Relaxed surfaces of GaCdSbSe (Pca21)

Miller indices refer to the conventional cell with roughly a = 7.5 Å, b = 8.6 Å, c = 7.1 Å. A slab's termination, or an adsorbate's site, needn't be the most stable one. Unless it was free, the lattice is the bulk crystal's, which may come from another functional.

A (010) slab (8 Cd, 8 Ga, 8 Sb and 8 Se atoms), relaxed in r2SCAN+rVV10:
32
Lattice="7.0839 0 0 0 7.4616 0 0 0 29.3393" pbc="T T F"
Se 2.93 0.451 7.069
Se 6.472 3.28 7.069
Cd 0.453 0.974 7.701
Cd 3.995 2.757 7.701
Ga 7.03 4.245 9.245
Ga 3.488 6.948 9.245
Sb 2.583 4.468 9.34
Sb 6.125 6.724 9.34
Sb 2.589 0.713 11.404
Sb 6.131 3.018 11.404
Ga 7.033 0.539 11.454
Ga 3.491 3.192 11.454
Cd 0.208 4.416 13.492
Cd 3.75 6.776 13.492
Se 2.876 4.251 13.593
Se 6.418 6.941 13.593
Se 2.876 0.52 15.746
Se 6.418 3.21 15.746
Cd 0.208 0.685 15.847
Cd 3.75 3.045 15.847
Ga 7.033 4.27 17.885
Sb 2.589 4.444 17.935
Sb 6.131 6.749 17.935
Ga 3.491 6.922 17.885
Sb 2.583 0.737 20
Sb 6.125 2.994 20
Ga 7.03 0.514 20.095
Ga 3.488 3.217 20.095
Cd 0.453 4.705 21.639
Cd 3.995 6.488 21.639
Se 2.93 4.182 22.27
Se 6.472 7.011 22.27

A (100) slab (8 Cd, 8 Ga, 8 Sb and 8 Se atoms), relaxed in r2SCAN+rVV10:
32
Lattice="7.0839 0 0 0 8.5746 0 0 0 27.0129" pbc="T T F"
Sb 6.261 7.573 6.803
Se 6.551 3.163 7.239
Cd 4.077 3.144 7.872
Ga 3.965 7.506 7.907
Ga 6.936 1.019 8.363
Se 2.838 5.425 8.45
Cd 0.04 5.495 8.45
Sb 2.535 1.004 8.644
Sb 6.132 1.049 10.888
Cd 3.721 5.438 11.02
Ga 3.501 1.037 11.119
Se 6.401 5.387 11.059
Se 2.862 3.178 12.182
Ga 7.012 7.509 12.152
Cd 0.182 3.148 12.288
Sb 2.556 7.526 12.397
Sb 6.098 7.526 14.616
Cd 3.723 3.148 14.725
Se 6.404 3.178 14.831
Ga 3.47 7.509 14.861
Ga 7.043 1.037 15.894
Cd 0.179 5.438 15.993
Se 2.859 5.387 15.954
Sb 2.59 1.049 16.125
Sb 6.077 1.004 18.369
Se 6.38 5.425 18.562
Cd 3.582 5.495 18.563
Ga 3.394 1.019 18.65
Cd 0.536 3.144 19.141
Ga 0.423 7.506 19.106
Se 3.009 3.163 19.773
Sb 2.719 7.573 20.21

A (110) slab (8 Cd, 8 Ga, 8 Sb and 8 Se atoms), relaxed in r2SCAN+rVV10 with the first 12 atoms held:
32
Lattice="7.0839 0 0 0 11.3666 0 0 0 24.8072" pbc="T T F"
Cd 3.782 2.089 10.432
Se 6.452 2.147 10.593
Ga 7.078 8.504 11.424
Sb 2.623 8.609 11.562
Sb 6.165 6.085 11.85
Ga 3.536 6.191 11.988
Se 2.91 1.181 12.819
Cd 0.24 1.239 12.98
Sb 6.165 10.113 13.29
Ga 3.536 10.236 13.414
Se 2.91 5.282 14.196
Cd 0.24 5.434 14.276
Se 2.991 7.761 7.159
Sb 6.231 4.973 7.43
Cd 0.488 7.344 7.841
Ga 3.924 5.843 8.203
Se 3.061 0.542 8.401
Cd 3.697 9.467 9.137
Se 6.449 9.393 9.186
Cd 0.694 0.306 9.276
Ga 7.017 4.51 9.897
Sb 2.605 4.594 10.106
Cd 3.717 2.752 14.86
Se 6.444 2.926 14.871
Cd 4.092 7.189 15.611
Ga 7 9.299 15.668
Sb 2.58 9.483 15.764
Se 6.554 6.973 16.318
Ga 0.384 1.589 16.639
Ga 3.77 0.081 17.01
Sb 2.713 2.39 17.445
Sb 6.231 10.896 17.658

A (320) slab (20 Cd, 20 Ga, 20 Sb and 20 Se atoms), relaxed in r2SCAN+rVV10:
80
Lattice="7.0839 0 0 0 29.739 0 0 0 23.1813" pbc="T T F"
Sb 6.186 0.379 6.949
Sb 6.188 22.773 6.87
Sb 2.655 10.751 6.988
Se 2.943 18.181 6.956
Sb 2.599 3.199 7.234
Se 6.446 15.475 7.221
Se 2.913 25.52 7.181
Se 6.446 8.026 7.335
Cd 3.926 15.919 7.724
Ga 0.132 2.575 7.811
Cd 3.902 8.462 7.794
Ga 0.29 10.157 7.795
Cd 0.571 17.699 7.802
Ga 3.873 23.429 7.804
Cd 0.392 25.022 7.802
Ga 3.855 1.007 7.885
Cd 3.703 19.308 9.213
Ga 6.979 21.822 9.191
Ga 3.405 11.742 9.31
Sb 6.061 11.83 9.275
Ga 7.019 14.29 9.276
Sb 6.084 4.263 9.443
Sb 2.569 14.251 9.435
Se 6.398 19.383 9.405
Sb 2.559 21.84 9.431
Se 2.829 29.148 9.409
Cd 0.1 29.331 9.443
Ga 3.437 4.267 9.508
Se 2.829 6.689 9.454
Cd 3.743 26.603 9.478
Cd 0.147 6.797 9.58
Se 6.426 26.717 9.585
Se 2.818 10.537 11.418
Sb 6.09 15.467 11.448
Se 2.836 17.945 11.422
Sb 6.128 22.913 11.443
Cd 0.129 10.687 11.53
Cd 3.686 0.654 11.628
Ga 6.989 3.113 11.625
Ga 3.447 15.536 11.557
Cd 0.144 17.995 11.553
Ga 3.487 23.007 11.609
Ga 7.029 25.382 11.572
Sb 2.548 3.183 11.733
Cd 3.671 7.962 11.651
Sb 2.586 25.476 11.739
Se 6.378 0.704 11.759
Se 6.36 8.112 11.763
Cd 3.689 11.853 13.601
Se 2.885 21.672 13.597
Sb 6.111 4.399 13.746
Se 6.371 11.96 13.728
Sb 2.542 14.387 13.738
Ga 6.979 14.383 13.673
Cd 3.642 19.057 13.738
Cd 0.201 21.785 13.704
Se 6.371 19.241 13.772
Sb 6.101 26.548 13.75
Se 2.856 29.006 13.776
Ga 3.477 4.36 13.905
Sb 2.519 6.82 13.907
Ga 6.947 6.907 13.871
Ga 3.437 26.566 13.99
Cd 0.161 29.08 13.969
Ga 0.313 17.643 15.297
Cd 4.113 0.95 15.379
Ga 3.832 8.493 15.387
Cd 0.36 10.188 15.387
Ga 3.674 16.075 15.37
Cd 3.934 23.366 15.38
Ga 0.331 24.96 15.377
Cd 0.384 2.731 15.457
Se 2.904 10.624 15.846
Sb 6.141 15.45 15.948
Se 2.904 3.175 15.96
Se 6.455 22.869 16
Se 6.485 0.468 16.226
Sb 6.197 7.898 16.193
Sb 2.644 18.27 16.232
Sb 2.646 25.616 16.311
